Relaxed crystal structures

CdAlSbSe (I212121), relaxed in r2SCAN:
{"group": "I2_12_12_1", "cell": {"a": 6.41, "b": 6.273, "c": 11.532}, "sites": [["Cd", "4c", 0, 0.25, 0.117], ["Al", "4c", 0, 0.25, 0.6344], ["Se", "4a", 0.2902, 0, 0.25], ["Sb", "4b", 0.25, 0.5325, 0]]}
